Relaxed point defects in Bi2P4O13 (C2/c)

Each is one defect in a periodic cell, named by the atoms that it adds and removes. Nearby atoms may have rearranged, and its site needn't be the most stable one. Unless it was free, the lattice is the bulk crystal's, which may come from another functional.

O in place of one Bi atom (Bi11O79P24, charge +1, atomic moments summing to 1.8 μB), loosely relaxed in r2SCAN:
114
Lattice="6.0176 -10.3592 0.0093 6.0176 10.3592 0.0093 -3.7715 0 12.7448" pbc="T T T"
Bi 8.162 -3.405 0.684
Bi 8.153 3.334 0.709
O 5.474 -9.197 0.811
O 5.656 4.726 0.799
O 5.528 -2.055 0.905
O 3.014 2.523 1.148
O 2.652 -4.849 1.214
O 8.627 -1.182 1.18
O 2.755 -2.556 1.287
O 4.286 6.862 1.311
O 4.252 -7.003 1.4
O 8.52 1.231 1.432
O 2.418 4.839 1.465
P 5.317 -8.024 1.695
O 4.189 0.104 1.726
P 5.333 5.866 1.707
O 6.64 -7.174 1.772
P 5.317 -1.035 1.942
O 2.769 -0.381 1.871
P 2.157 3.465 2.006
O 6.608 6.762 2.001
P 2.166 -3.72 2.087
O 6.507 -0.057 2.109
P 8.146 -0.069 2.084
O 2.083 0.468 2.786
O 7.552 -3.245 2.887
O 7.539 3.526 2.9
O 5.003 5.261 3.145
O 5.13 -8.565 3.191
O 4.994 -1.673 3.339
O 2.598 -3.746 3.51
O 8.576 -0.204 3.511
O 2.476 3.281 3.457
O 3.562 -6.967 4.307
P 7.975 -3.443 4.315
P 7.986 3.397 4.327
O 3.553 6.902 4.326
P 2.13 -0.004 4.361
P 4.782 -7.922 4.603
O 1.557 -1.341 4.63
O 3.678 0.032 4.612
P 4.728 5.883 4.586
P 4.845 -1.021 4.809
O 5.869 -6.985 5.019
O 7.463 -4.715 4.973
O 5.867 6.768 4.986
O 5.988 -0.123 5.087
O 1.498 1.138 5.078
O 7.495 2.166 5.065
O 7.563 -2.297 5.227
O 7.568 4.586 5.193
O 4.395 -9.037 5.524
O 4.323 4.766 5.489
Bi 1.988 3.539 5.617
Bi 1.959 -3.565 5.656
O 4.448 -2.128 5.713
Bi 8.12 0.008 5.684
Bi 6.273 -3.394 7.138
Bi 6.269 3.409 7.147
O 3.781 -4.767 7.201
Bi 0.191 0.053 7.171
O 3.852 2.161 7.192
O 3.849 9.054 7.227
O 0.777 -2.192 7.485
O 0.798 4.685 7.502
O 0.728 -4.614 7.596
O 6.825 1.223 7.554
O 0.681 2.264 7.631
O 6.761 -1.198 7.703
O 2.372 0.102 7.683
O 2.402 6.963 7.726
O 2.381 -6.859 7.771
P 3.458 -5.883 8.138
P 3.484 1.026 8.088
P 3.48 7.92 8.129
P 0.291 -3.359 8.339
O 4.704 0.046 8.314
O 4.713 -6.809 8.397
P 6.299 0.068 8.402
P 0.282 3.534 8.357
O 4.718 6.971 8.372
O -0.387 -0.045 9.25
O 5.644 -3.53 9.269
O 5.742 3.427 9.286
O 3.202 1.633 9.533
O 3.162 -5.263 9.57
O 3.164 8.524 9.562
O 0.741 -3.304 9.769
O 6.689 0.163 9.841
O 0.769 3.604 9.779
P 6.073 -3.456 10.709
P 0.056 0.056 10.7
O 1.662 0.055 10.659
P 6.094 3.536 10.747
O 1.648 6.889 10.695
O 1.669 -6.813 10.827
P 2.898 -5.849 11.033
P 2.866 1.014 10.967
P 2.796 7.942 11.004
O 4.001 -6.783 11.424
O 3.97 0.146 11.444
O -0.409 1.328 11.353
O 5.53 4.765 11.433
O 5.626 -4.654 11.54
O 5.558 -2.233 11.453
O -0.32 -1.154 11.504
O 3.926 7.079 11.48
O 5.655 2.328 11.568
O 2.292 9.054 11.839
O 2.556 -4.691 11.912
Bi 0.088 -3.328 11.895
O 2.441 2.162 11.851
Bi 0.162 3.366 11.904
Bi 6.255 -0.039 12.006

O in place of one Bi atom (Bi11O79P24, charge -1), loosely relaxed in r2SCAN:
114
Lattice="6.0176 -10.3592 0.0093 6.0176 10.3592 0.0093 -3.7715 0 12.7448" pbc="T T T"
Bi 8.122 -3.365 0.7
Bi 8.108 3.481 0.729
O 5.435 -8.966 0.756
O 5.946 -2.202 0.912
O 5.815 4.746 0.871
O 4.491 -0.091 1.126
O 2.724 4.255 1.141
O 2.603 -4.777 1.26
O 2.731 -2.371 1.272
O 8.809 -1.276 1.291
O 8.663 1.161 1.276
O 4.259 6.733 1.352
O 4.187 -6.848 1.493
P 5.233 -7.884 1.736
P 5.473 -0.994 1.696
O 2.614 1.861 1.74
P 5.412 5.881 1.752
O 6.558 -7.005 1.927
P 2.186 -3.539 2.036
O 1.517 0.878 1.982
O 6.593 6.895 2.005
P 8.297 -0.066 2.079
P 2.092 3.344 2.139
O 6.734 -0.135 2.167
O 1.93 -0.221 2.802
O 7.605 -3.639 2.895
O 7.553 3.403 2.931
O 5.047 -8.504 3.2
O 5.027 -1.584 3.155
O 5.121 5.271 3.211
O 2.559 -3.585 3.499
O 8.796 -0.032 3.506
O 2.437 3.665 3.549
P 7.999 -3.517 4.335
O 3.547 -6.914 4.411
P 2.102 -0.002 4.391
P 7.97 3.403 4.365
O 3.576 6.855 4.377
O 3.662 0.031 4.535
P 4.771 -7.881 4.641
P 4.871 -1.014 4.608
P 4.794 5.891 4.635
O 1.555 1.29 4.878
O 5.871 -6.937 5.014
O 7.571 -2.242 5.034
O 1.518 -1.213 5.048
O 5.983 -0.083 4.974
O 5.882 6.846 5.033
O 7.478 -4.649 5.216
O 7.489 2.201 5.16
O 7.521 4.625 5.16
O 4.509 -2.141 5.518
O 4.422 -9.004 5.559
Bi 1.991 -3.521 5.631
Bi 8.085 0.007 5.603
O 4.422 4.775 5.553
Bi 1.965 3.528 5.715
Bi 6.262 -3.384 7.111
O 3.822 -4.769 7.195
Bi 0.174 -0.031 7.193
O 3.864 2.168 7.215
Bi 6.254 3.464 7.178
O 3.909 9.051 7.241
O 0.686 2.295 7.549
O 0.734 -4.598 7.582
O 6.769 -1.166 7.602
O 2.368 0.119 7.637
O 6.802 1.262 7.611
O 0.776 4.714 7.573
O 0.781 -2.175 7.682
O 2.397 7.012 7.692
O 2.38 -6.832 7.755
P 3.469 -5.876 8.133
P 3.485 1.01 8.082
P 3.504 7.918 8.136
O 4.693 0.009 8.268
O 4.703 -6.834 8.379
P 0.291 -3.411 8.435
P 6.289 0.054 8.375
P 0.272 3.511 8.361
O 4.704 6.93 8.38
O 5.616 -3.389 9.248
O -0.379 0.202 9.25
O 5.703 3.57 9.311
O 3.209 1.577 9.533
O 3.176 -5.252 9.56
O 3.18 8.533 9.558
O 6.65 0.039 9.824
O 0.746 3.491 9.78
O 0.674 -3.498 9.869
P 6.045 -3.434 10.694
O 1.645 0.033 10.696
P 0.033 0.091 10.719
O 1.623 6.938 10.66
O 1.659 -6.786 10.814
P 6.08 3.555 10.773
P 2.931 -5.879 11.022
P 2.868 0.98 10.987
P 2.786 7.96 11.006
O 4.017 -6.869 11.302
O -0.407 -1.214 11.298
O 5.652 -4.695 11.431
O 3.964 0.069 11.42
O 5.525 -2.266 11.525
O -0.416 1.29 11.491
O 5.67 2.28 11.491
O 3.88 7.051 11.481
O 5.516 4.709 11.577
O 2.493 2.148 11.84
O 2.297 9.078 11.835
Bi 0.15 3.389 11.905
O 2.662 -4.755 11.957
Bi 6.19 0.042 12.022
Bi -0.023 -3.235 12.101

O in place of one Bi atom (Bi11O79P24, charge -3), loosely relaxed in r2SCAN:
114
Lattice="6.0176 -10.3592 0.0093 6.0176 10.3592 0.0093 -3.7715 0 12.7448" pbc="T T T"
Bi 8.106 -3.528 0.684
O 5.512 -9.033 0.805
Bi 8.197 3.454 0.773
O 5.877 -2.282 0.872
O 5.792 4.735 0.874
O 4.479 -0.155 1.087
O 2.418 4.533 1.083
O 2.627 -4.776 1.33
O 2.69 -2.348 1.263
O 8.843 -1.28 1.268
O 8.638 1.154 1.313
O 4.24 6.717 1.366
O 4.263 -6.9 1.478
O 2.477 1.899 1.454
O 3.843 2.588 1.573
P 5.445 -1.065 1.67
P 5.329 -7.931 1.771
P 5.401 5.872 1.755
P 2.164 -3.515 2.042
P 2.235 3.349 2.028
O 6.576 6.892 1.981
O 6.599 -7.088 2.07
O 6.724 -0.227 2.132
P 8.288 -0.112 2.07
O 7.575 -3.594 2.888
O 7.55 3.394 2.937
O 1.317 -0.213 2.966
O 5.015 -1.667 3.12
O 4.983 -8.565 3.216
O 5.131 5.266 3.218
O 2.509 -3.5 3.512
O 8.738 -0.089 3.517
O 2.539 3.612 3.485
P 7.961 -3.545 4.331
P 1.857 -0.101 4.309
O 3.486 -0.084 4.318
O 3.513 -6.953 4.446
P 7.936 3.388 4.381
O 3.542 6.81 4.382
P 4.704 -1.043 4.536
P 4.728 -7.945 4.643
P 4.787 5.879 4.644
O 5.835 -6.999 5.011
O 5.819 -0.119 4.96
O 5.851 6.856 5.044
O 7.533 -2.286 5.068
O 1.515 1.165 5.131
O 7.422 2.176 5.146
O 7.431 -4.698 5.17
O 7.487 4.606 5.168
O 1.472 -1.236 5.303
O 4.362 -2.169 5.471
O 4.375 -9.048 5.584
Bi 1.981 -3.414 5.634
Bi 7.958 -0.036 5.581
Bi 1.948 3.385 5.587
O 4.443 4.756 5.563
Bi 6.247 -3.448 7.084
Bi 0.247 0.006 7.122
O 3.864 -4.781 7.209
O 3.849 2.139 7.244
Bi 6.256 3.486 7.159
O 3.842 9.026 7.207
O 0.697 -4.629 7.622
O 6.741 -1.178 7.628
O 6.79 1.25 7.608
O 0.723 2.299 7.561
O 0.76 4.719 7.551
O 2.395 -6.835 7.735
O 0.777 -2.21 7.689
O 2.369 6.972 7.708
O 2.376 0.086 7.769
P 3.497 -5.898 8.129
P 3.49 1.008 8.149
P 3.467 7.907 8.119
O 4.718 -6.864 8.38
O 4.701 0.018 8.354
P 6.301 0.052 8.407
P 0.302 3.517 8.367
O 4.676 6.932 8.385
P 0.264 -3.425 8.451
O 5.624 -3.416 9.227
O -0.331 0.186 9.247
O 5.688 3.547 9.321
O 3.145 8.525 9.547
O 3.183 -5.271 9.551
O 3.225 1.613 9.589
O 6.699 0.071 9.845
O 0.773 3.532 9.777
O 0.647 -3.5 9.886
P 6.033 -3.401 10.681
O 1.669 0.033 10.729
P 0.053 0.106 10.713
O 1.617 6.914 10.663
O 1.659 -6.802 10.79
P 6.079 3.546 10.781
P 2.933 -5.9 11.013
P 2.873 0.996 11.035
P 2.775 7.945 10.998
O 4.017 -6.876 11.307
O -0.398 -1.197 11.305
O 5.541 -2.19 11.447
O 5.596 -4.622 11.455
O 3.979 0.102 11.469
O -0.378 1.321 11.472
O 5.683 2.279 11.519
O 3.884 7.047 11.454
O 5.534 4.708 11.583
O 2.297 9.059 11.836
O 2.637 -4.757 11.92
O 2.486 2.161 11.887
Bi 0.187 3.38 12.017
Bi -0.015 -3.205 12.125
Bi 6.226 0.001 12.09

O in place of one Bi atom (Bi11O79P24, charge -2, atomic moments summing to 0.8 μB), loosely relaxed in r2SCAN:
114
Lattice="6.0176 -10.3592 0.0093 6.0176 10.3592 0.0093 -3.7715 0 12.7448" pbc="T T T"
Bi 8.158 -3.406 0.66
Bi 8.162 3.463 0.738
O 5.509 -9.069 0.781
O 5.816 -2.171 0.817
O 5.799 4.782 0.866
O 8.879 -1.197 1.24
O 2.936 2.463 1.158
O 2.665 -4.793 1.34
O 2.77 -2.381 1.31
O 4.416 -0.043 1.274
O 8.641 1.22 1.344
O 2.461 4.838 1.317
O 4.323 6.848 1.31
O 4.268 -6.906 1.432
P 5.334 -7.93 1.702
P 5.425 -0.999 1.69
P 5.421 5.933 1.733
O 6.635 -7.075 1.878
P 2.205 3.493 1.964
O 6.636 6.89 2.029
P 2.223 -3.544 2.081
O 6.73 -0.178 2.101
P 8.293 -0.061 2.067
O 1.724 0.454 2.071
O 7.609 -3.328 2.888
O 7.528 3.435 2.927
O 1.447 -0.538 2.979
O 5.085 -1.675 3.148
O 5.092 -8.533 3.179
O 5.077 5.323 3.184
O 2.532 3.477 3.441
O 8.734 -0.081 3.518
O 2.571 -3.55 3.552
P 7.997 -3.445 4.322
O 3.55 -0.099 4.325
O 3.541 -6.958 4.36
P 1.995 -0.138 4.446
P 7.962 3.392 4.354
O 3.576 6.912 4.383
P 4.774 -7.916 4.603
P 4.812 -1.067 4.563
P 4.778 5.918 4.622
O 1.512 1.183 4.926
O 5.861 -6.958 4.988
O 5.879 -0.091 4.964
O 5.889 6.83 5.045
O 7.474 -4.674 5.057
O 7.463 2.188 5.134
O 7.56 -2.262 5.176
O 7.54 4.603 5.178
O 1.506 -1.275 5.287
O 4.417 -9.029 5.529
O 4.444 -2.16 5.511
O 4.385 4.789 5.517
Bi 8.016 0.002 5.611
Bi 1.979 3.509 5.558
Bi 2.003 -3.554 5.698
Bi 6.281 -3.427 7.12
O 3.809 -4.785 7.195
Bi 0.202 -0.017 7.204
O 3.879 2.155 7.222
Bi 6.242 3.46 7.193
O 3.875 9.035 7.239
O 0.779 4.693 7.496
O 0.713 -4.617 7.618
O 6.741 -1.177 7.637
O 6.778 1.251 7.576
O 0.709 2.268 7.571
O 0.786 -2.195 7.697
O 2.382 0.114 7.692
O 2.395 6.979 7.719
O 2.367 -6.843 7.776
P 3.478 -5.902 8.134
P 3.49 1.025 8.119
P 3.491 7.91 8.147
O 4.709 -6.861 8.322
O 4.697 0.028 8.344
P 0.297 3.513 8.343
P 6.295 0.062 8.397
O 4.698 6.933 8.403
P 0.284 -3.414 8.46
O 5.647 -3.456 9.232
O -0.376 0.058 9.26
O 5.688 3.55 9.319
O 3.212 -5.271 9.564
O 3.206 1.62 9.558
O 3.165 8.523 9.57
O 6.713 0.109 9.826
O 0.717 3.563 9.767
O 0.673 -3.493 9.892
P 6.051 -3.411 10.688
O 1.671 0.031 10.694
P 0.062 0.067 10.721
O 1.634 6.908 10.683
O 1.656 -6.767 10.797
P 6.077 3.56 10.782
P 2.921 -5.856 11.034
P 2.877 0.997 11.007
P 2.79 7.94 11.023
O 3.992 -6.83 11.391
O 5.568 -2.168 11.412
O -0.358 -1.194 11.406
O 3.986 0.103 11.432
O -0.392 1.312 11.403
O 5.588 -4.6 11.494
O 5.68 2.294 11.516
O 3.902 7.065 11.504
O 5.519 4.723 11.572
O 2.293 9.061 11.847
O 2.615 -4.708 11.929
O 2.477 2.14 11.88
Bi 6.233 0.004 12.041
Bi 0.126 3.331 12.028
Bi 0.03 -3.228 12.151

O in place of one Bi atom (Bi11O79P24, charge -4, atomic moments summing to 0.9 μB), loosely relaxed in r2SCAN:
114
Lattice="6.0176 -10.3592 0.0093 6.0176 10.3592 0.0093 -3.7715 0 12.7448" pbc="T T T"
Bi 8.113 -3.632 0.674
O 5.432 -8.951 0.79
Bi 8.165 3.462 0.781
O 5.849 4.829 0.826
O 5.824 -2.308 0.86
O 4.482 -0.141 1.097
O 2.452 4.558 1.087
O 2.127 1.916 1.223
O 2.596 -4.75 1.34
O 2.715 -2.329 1.264
O 8.888 -1.253 1.265
O 8.584 1.171 1.308
O 4.249 6.755 1.364
O 4.181 -6.86 1.514
O 3.997 2.826 1.645
P 5.428 -1.083 1.661
P 5.422 5.922 1.739
P 5.33 -7.831 1.764
P 2.45 3.242 1.941
O 6.578 6.96 2.001
O 6.537 -6.966 2.057
P 2.164 -3.479 2.051
O 6.727 -0.283 2.124
P 8.285 -0.111 2.06
O 7.581 -3.554 2.891
O 7.518 3.389 2.94
O 1.304 -0.358 2.99
O 5.004 -1.679 3.12
O 4.968 -8.545 3.204
O 5.154 5.295 3.196
O 2.518 -3.473 3.521
O 8.717 -0.068 3.515
O 2.533 3.487 3.454
P 7.974 -3.541 4.329
P 1.852 -0.152 4.316
O 3.481 -0.093 4.319
P 7.918 3.386 4.378
O 3.556 6.815 4.374
O 3.489 -6.96 4.453
P 4.702 -1.053 4.534
P 4.712 -7.955 4.626
P 4.806 5.887 4.628
O 5.802 -7.003 5.039
O 5.818 -0.129 4.953
O 5.863 6.87 5.039
O 7.555 -2.294 5.093
O 1.481 1.133 5.092
O 7.452 -4.708 5.153
O 7.399 2.18 5.153
O 7.475 4.61 5.162
O 1.505 -1.251 5.365
O 4.369 -2.179 5.472
Bi 1.926 3.361 5.503
O 4.464 4.757 5.536
O 4.357 -9.064 5.566
Bi 7.958 -0.032 5.583
Bi 1.99 -3.432 5.651
Bi 6.264 -3.476 7.108
Bi 0.257 0.011 7.13
O 3.868 -4.786 7.208
Bi 6.244 3.48 7.157
O 3.843 9.019 7.222
O 3.882 2.137 7.255
O 0.721 2.291 7.539
O 0.69 -4.626 7.603
O 6.746 -1.179 7.645
O 6.786 1.25 7.61
O 0.764 4.71 7.555
O 2.393 -6.835 7.723
O 0.791 -2.206 7.738
O 2.38 6.963 7.731
O 2.39 0.102 7.773
P 3.506 -5.911 8.124
P 3.475 7.904 8.14
P 3.51 1.015 8.164
O 4.719 -6.88 8.358
O 4.711 0.015 8.386
P 6.315 0.054 8.425
P 0.314 3.502 8.371
O 4.685 6.931 8.409
P 0.274 -3.436 8.465
O 5.631 -3.428 9.233
O -0.326 0.19 9.248
O 5.669 3.577 9.316
O 3.183 -5.283 9.543
O 3.233 1.622 9.6
O 3.152 8.527 9.563
O 0.773 3.495 9.775
O 0.66 -3.563 9.894
O 6.73 0.09 9.856
P 6.035 -3.386 10.692
O 1.685 0.02 10.713
P 0.068 0.08 10.711
O 1.621 6.914 10.671
O 1.642 -6.8 10.778
P 6.063 3.556 10.778
P 2.934 -5.919 11.007
P 2.88 0.988 11.041
P 2.78 7.939 11.015
O 4.014 -6.888 11.295
O -0.36 -1.246 11.268
O 5.559 -2.157 11.425
O 5.585 -4.594 11.479
O 3.986 0.094 11.47
O -0.372 1.268 11.497
O 5.649 2.289 11.5
O 3.889 7.043 11.47
O 5.526 4.714 11.589
O 2.634 -4.77 11.91
O 2.477 2.136 11.906
O 2.308 9.054 11.857
Bi 0.006 -3.234 12.145
Bi 6.239 0.032 12.133
Bi 0.176 3.307 12.124

O in place of one P atom (Bi12O79P23, charge +1, atomic moments summing to 1.7 μB), loosely relaxed in r2SCAN:
114
Lattice="6.0176 -10.3592 0.0093 6.0176 10.3592 0.0093 -3.7715 0 12.7448" pbc="T T T"
O 5.834 -8.936 0.592
Bi 8.118 -3.474 0.747
Bi 2.162 -0.02 0.729
Bi 8.136 3.409 0.725
O 5.722 -2.161 0.865
O 5.7 4.765 0.865
O 2.594 -2.292 1.221
O 8.685 -1.261 1.229
O 8.615 1.159 1.238
O 4.294 -6.98 1.338
O 2.644 -4.723 1.281
O 2.697 2.198 1.28
O 2.587 4.621 1.262
O 4.271 -0.079 1.367
O 4.228 6.834 1.377
P 5.399 -7.94 1.644
P 5.367 -1.02 1.757
P 5.339 5.907 1.751
P 2.134 -3.5 2.022
O 6.586 -0.056 1.999
P 8.183 -0.066 2.026
O 6.555 6.881 1.982
O 6.59 -6.989 2.059
P 2.17 3.392 2.055
O 5.085 -8.911 2.81
O 7.504 -3.546 2.899
O 1.525 -0.039 2.896
O 7.398 3.267 2.857
O 5.051 -1.62 3.205
O 5.054 5.311 3.213
O 2.509 -3.428 3.475
O 8.575 -0.085 3.478
O 2.595 3.432 3.5
O 3.301 -6.346 4.31
P 7.905 -3.547 4.342
P 1.926 0.001 4.339
P 7.867 3.444 4.272
O 3.525 -0.012 4.371
O 3.483 6.866 4.38
P 4.719 -1.004 4.632
P 4.711 5.922 4.636
O 4.868 -7.898 4.959
O 5.821 -0.059 5.035
O 7.284 4.643 5.049
O 7.44 -4.763 5.138
O 7.441 -2.323 5.119
O 1.514 1.241 5.12
O 7.599 2.223 5.136
O 5.786 6.853 5.094
O 5.768 -7.018 5.176
O 1.423 -1.195 5.156
O 4.335 -2.119 5.544
O 4.327 4.765 5.529
Bi 1.964 -3.379 5.607
Bi 7.916 -0.082 5.604
Bi 2.263 3.479 5.694
O 4.608 -8.747 5.881
O 3.918 -4.753 7.229
Bi 6.269 -3.488 7.155
Bi 0.342 -0.002 7.204
O 3.845 2.161 7.208
Bi 6.357 3.45 7.18
O 3.855 9.065 7.221
O 0.84 -2.224 7.611
O 6.73 -1.187 7.611
O 6.879 1.235 7.617
O 0.89 4.671 7.611
O 2.465 -6.825 7.715
O 0.746 -4.647 7.653
O 2.451 0.044 7.732
O 0.83 2.244 7.723
O 2.41 6.979 7.702
P 3.566 -5.889 8.127
P 3.511 1.027 8.133
P 3.499 7.923 8.112
O 4.782 -6.867 8.353
P 0.301 -3.411 8.414
P 6.343 0.048 8.408
O 4.749 0.101 8.378
P 0.364 3.496 8.436
O 4.728 6.96 8.353
O 5.707 -3.479 9.296
O -0.311 -0.007 9.301
O 5.695 3.458 9.286
O 3.24 -5.301 9.568
O 3.188 1.64 9.56
O 3.182 8.508 9.56
O 6.751 0.023 9.849
O 0.693 -3.391 9.86
O 0.721 3.559 9.891
O 1.684 -6.868 10.733
P 6.104 -3.435 10.744
P 0.098 0.036 10.749
P 6.107 3.484 10.735
O 1.691 0.047 10.768
O 1.679 6.915 10.772
P 2.906 -5.909 11.007
P 2.914 1.01 11.009
P 2.895 7.895 11.005
O 3.996 -6.851 11.412
O 4.017 0.062 11.354
O 4.005 6.965 11.383
O 5.655 -4.646 11.545
O 5.581 -2.223 11.496
O -0.334 -1.187 11.538
O -0.426 1.238 11.514
O 5.677 2.254 11.512
O 5.589 4.684 11.51
O 2.532 -4.778 11.904
O 2.568 2.136 11.922
O 2.53 9.023 11.91
Bi 0.108 -3.461 12.02
Bi 6.131 -0.037 11.992
Bi 0.108 3.467 12.045

O in place of one P atom (Bi12O79P23, charge -1), loosely relaxed in r2SCAN:
114
Lattice="6.0176 -10.3592 0.0093 6.0176 10.3592 0.0093 -3.7715 0 12.7448" pbc="T T T"
O 5.848 -8.998 0.556
Bi 2.096 0.037 0.73
Bi 8.115 -3.485 0.756
O 5.71 -2.166 0.867
Bi 8.223 3.391 0.887
O 5.649 4.748 0.866
O 2.562 -2.289 1.2
O 8.629 1.123 1.235
O 4.326 -7.084 1.291
O 2.675 -4.71 1.271
O 8.677 -1.295 1.254
O 2.728 2.197 1.266
O 2.574 4.615 1.269
O 4.255 -0.089 1.352
O 4.22 6.837 1.395
P 5.388 -8.096 1.715
P 5.354 -1.015 1.747
P 5.317 5.887 1.762
O 6.592 -7.046 2.01
P 2.13 -3.496 2.006
P 8.177 -0.091 2.025
O 6.581 -0.05 1.969
P 2.135 3.375 2.042
O 6.551 6.844 1.969
O 5.142 -8.925 2.93
O 7.484 -3.525 2.902
O 1.611 -0.081 2.906
O 7.432 3.343 2.935
O 5.068 -1.599 3.208
O 5.035 5.304 3.223
O 2.498 -3.422 3.459
O 8.552 -0.09 3.477
O 2.574 3.408 3.488
O 3.399 -6.299 4.334
P 7.891 -3.525 4.347
P 8.015 3.569 4.338
P 1.962 -0.048 4.36
O 3.563 -0.022 4.437
O 3.47 6.864 4.359
P 4.789 -0.984 4.649
P 4.691 5.917 4.649
O 4.87 -7.884 4.911
O 5.878 0 4.997
O 7.414 -4.74 5.135
O 7.457 -2.297 5.127
O 1.533 1.196 5.132
O 7.155 4.65 5.098
O 5.755 6.885 5.081
O 5.787 -7 5.207
O 1.455 -1.237 5.163
O 7.681 2.304 5.199
Bi 1.912 -3.574 5.585
O 4.472 -2.103 5.574
Bi 7.974 0.065 5.587
O 4.294 4.792 5.556
Bi 2.117 3.433 5.656
O 4.641 -8.807 5.804
Bi 6.26 -3.452 7.111
Bi 0.34 -0.014 7.147
Bi 6.34 3.467 7.068
O 3.829 2.15 7.205
O 3.876 9.068 7.224
O 3.888 -4.731 7.25
O 0.719 -4.637 7.617
O 0.832 -2.218 7.635
O 6.73 -1.191 7.634
O 6.88 1.227 7.591
O 0.859 4.678 7.605
O 2.428 -6.798 7.72
O 0.82 2.25 7.719
O 2.409 6.992 7.697
O 2.452 0.038 7.754
P 3.541 -5.883 8.128
P 3.509 1.03 8.142
P 3.502 7.928 8.107
O 4.755 -6.869 8.342
P 0.296 -3.41 8.41
O 4.757 0.112 8.403
P 6.352 0.055 8.409
P 0.339 3.503 8.423
O 4.72 6.958 8.371
O 5.698 -3.462 9.29
O -0.32 0.025 9.277
O 5.715 3.496 9.261
O 3.237 -5.305 9.581
O 3.182 1.646 9.568
O 3.182 8.517 9.556
O 6.78 0.058 9.847
O 0.698 -3.442 9.854
O 0.693 3.566 9.88
O 1.687 -6.88 10.736
P 6.091 -3.415 10.739
P 0.085 0.029 10.725
O 1.682 0.03 10.745
P 6.102 3.492 10.712
O 1.673 6.924 10.758
P 2.9 -5.921 11.017
P 2.89 1.013 11.015
P 2.89 7.896 10.997
O 4 -6.852 11.418
O 4.003 0.084 11.381
O 3.995 6.956 11.368
O 5.654 -4.632 11.542
O 5.587 -2.203 11.496
O -0.35 -1.205 11.487
O -0.43 1.227 11.507
O 5.664 2.246 11.458
O 5.6 4.685 11.504
O 2.528 -4.784 11.909
O 2.504 2.131 11.917
O 2.534 9.024 11.903
Bi 0.098 -3.478 12.019
Bi 6.167 0.047 12.012
Bi 0.12 3.459 12.054

O in place of one P atom (Bi12O79P23, charge -3), loosely relaxed in r2SCAN:
114
Lattice="6.0176 -10.3592 0.0093 6.0176 10.3592 0.0093 -3.7715 0 12.7448" pbc="T T T"
O 5.889 -8.972 0.338
Bi 2.099 0.066 0.724
Bi 8.129 -3.447 0.782
O 5.632 4.776 0.839
O 5.733 -2.155 0.903
Bi 8.188 3.402 0.873
O 4.311 -7.096 1.04
O 2.562 -2.281 1.184
O 8.594 1.144 1.193
O 2.693 -4.701 1.251
O 8.698 -1.273 1.284
O 2.715 2.217 1.263
O 2.575 4.632 1.253
O 4.278 -0.079 1.357
O 4.233 6.862 1.422
P 5.361 -8.112 1.526
O 6.543 -7.017 1.826
P 5.372 -1.001 1.783
P 5.324 5.895 1.77
P 2.156 -3.489 1.999
P 8.202 -0.056 2.038
O 6.601 -0.041 2.01
P 2.067 3.398 2.007
O 6.572 6.831 1.979
O 5.063 -8.921 2.703
O 7.531 -3.52 2.921
O 1.66 -0.051 2.901
O 7.389 3.344 2.909
O 5.076 -1.571 3.239
O 5.043 5.285 3.212
O 2.538 -3.407 3.444
O 8.617 -0.015 3.474
O 2.387 3.43 3.474
O 3.488 -6.303 4.057
P 8.128 3.617 4.25
P 7.892 -3.539 4.383
P 1.989 -0.074 4.365
O 3.473 6.78 4.425
O 3.583 -0.002 4.473
P 4.852 -0.925 4.695
P 4.751 5.895 4.663
O 5.946 0.023 5.026
O 5.809 6.912 4.997
O 4.957 -8.316 5.135
O 7.317 -4.736 5.134
O 1.477 -1.288 5.107
O 1.498 1.133 5.149
O 7.296 4.683 5.08
O 7.5 -2.31 5.163
O 7.793 2.371 5.174
O 5.549 -7.141 5.614
Bi 1.945 -3.532 5.586
O 4.517 -2.066 5.604
O 4.471 4.777 5.596
Bi 8.268 0.281 5.654
Bi 1.73 3.359 5.657
O 4.392 -9.167 6.263
Bi 6.321 3.477 6.981
Bi 6.269 -3.387 7.087
Bi 0.212 0.051 7.129
O 3.938 2.157 7.231
O 3.908 8.996 7.232
O 3.887 -4.735 7.265
O 0.721 -4.655 7.569
O 0.799 -2.238 7.645
O 6.932 1.216 7.569
O 0.803 4.676 7.632
O 2.422 -6.8 7.731
O 6.775 -1.226 7.727
O 2.494 0.08 7.739
O 2.407 6.943 7.708
O 0.781 2.232 7.847
P 3.521 -5.88 8.143
P 3.563 1.036 8.132
P 3.508 7.868 8.115
P 0.298 -3.446 8.392
P 6.403 0.063 8.414
O 4.714 6.89 8.396
O 4.731 -6.838 8.475
O 4.814 0.112 8.453
P 0.309 3.525 8.488
O 5.738 3.566 9.194
O 5.688 -3.479 9.301
O -0.424 0.04 9.288
O 3.174 -5.268 9.586
O 3.216 1.661 9.572
O 3.184 8.48 9.556
O 0.704 -3.51 9.839
O 6.862 0.129 9.851
O 0.714 3.626 9.934
O 1.659 -6.87 10.75
P 6.08 -3.406 10.744
P 0.053 0.037 10.71
O 1.649 0.058 10.675
P 6.074 3.514 10.651
O 1.667 6.91 10.772
P 2.865 -5.899 11.016
P 2.874 1.018 10.989
P 2.886 7.882 11.002
O 5.6 2.248 11.341
O 3.98 -6.816 11.409
O 3.963 0.073 11.388
O 3.987 6.942 11.381
O 5.603 -2.177 11.488
O -0.337 -1.211 11.477
O -0.444 1.228 11.524
O 5.558 4.695 11.456
O 5.638 -4.605 11.575
O 2.49 -4.773 11.924
O 2.467 2.117 11.91
O 2.535 9.015 11.9
Bi 0.094 -3.504 11.995
Bi 6.177 0.109 11.962
Bi 0.097 3.483 12.069
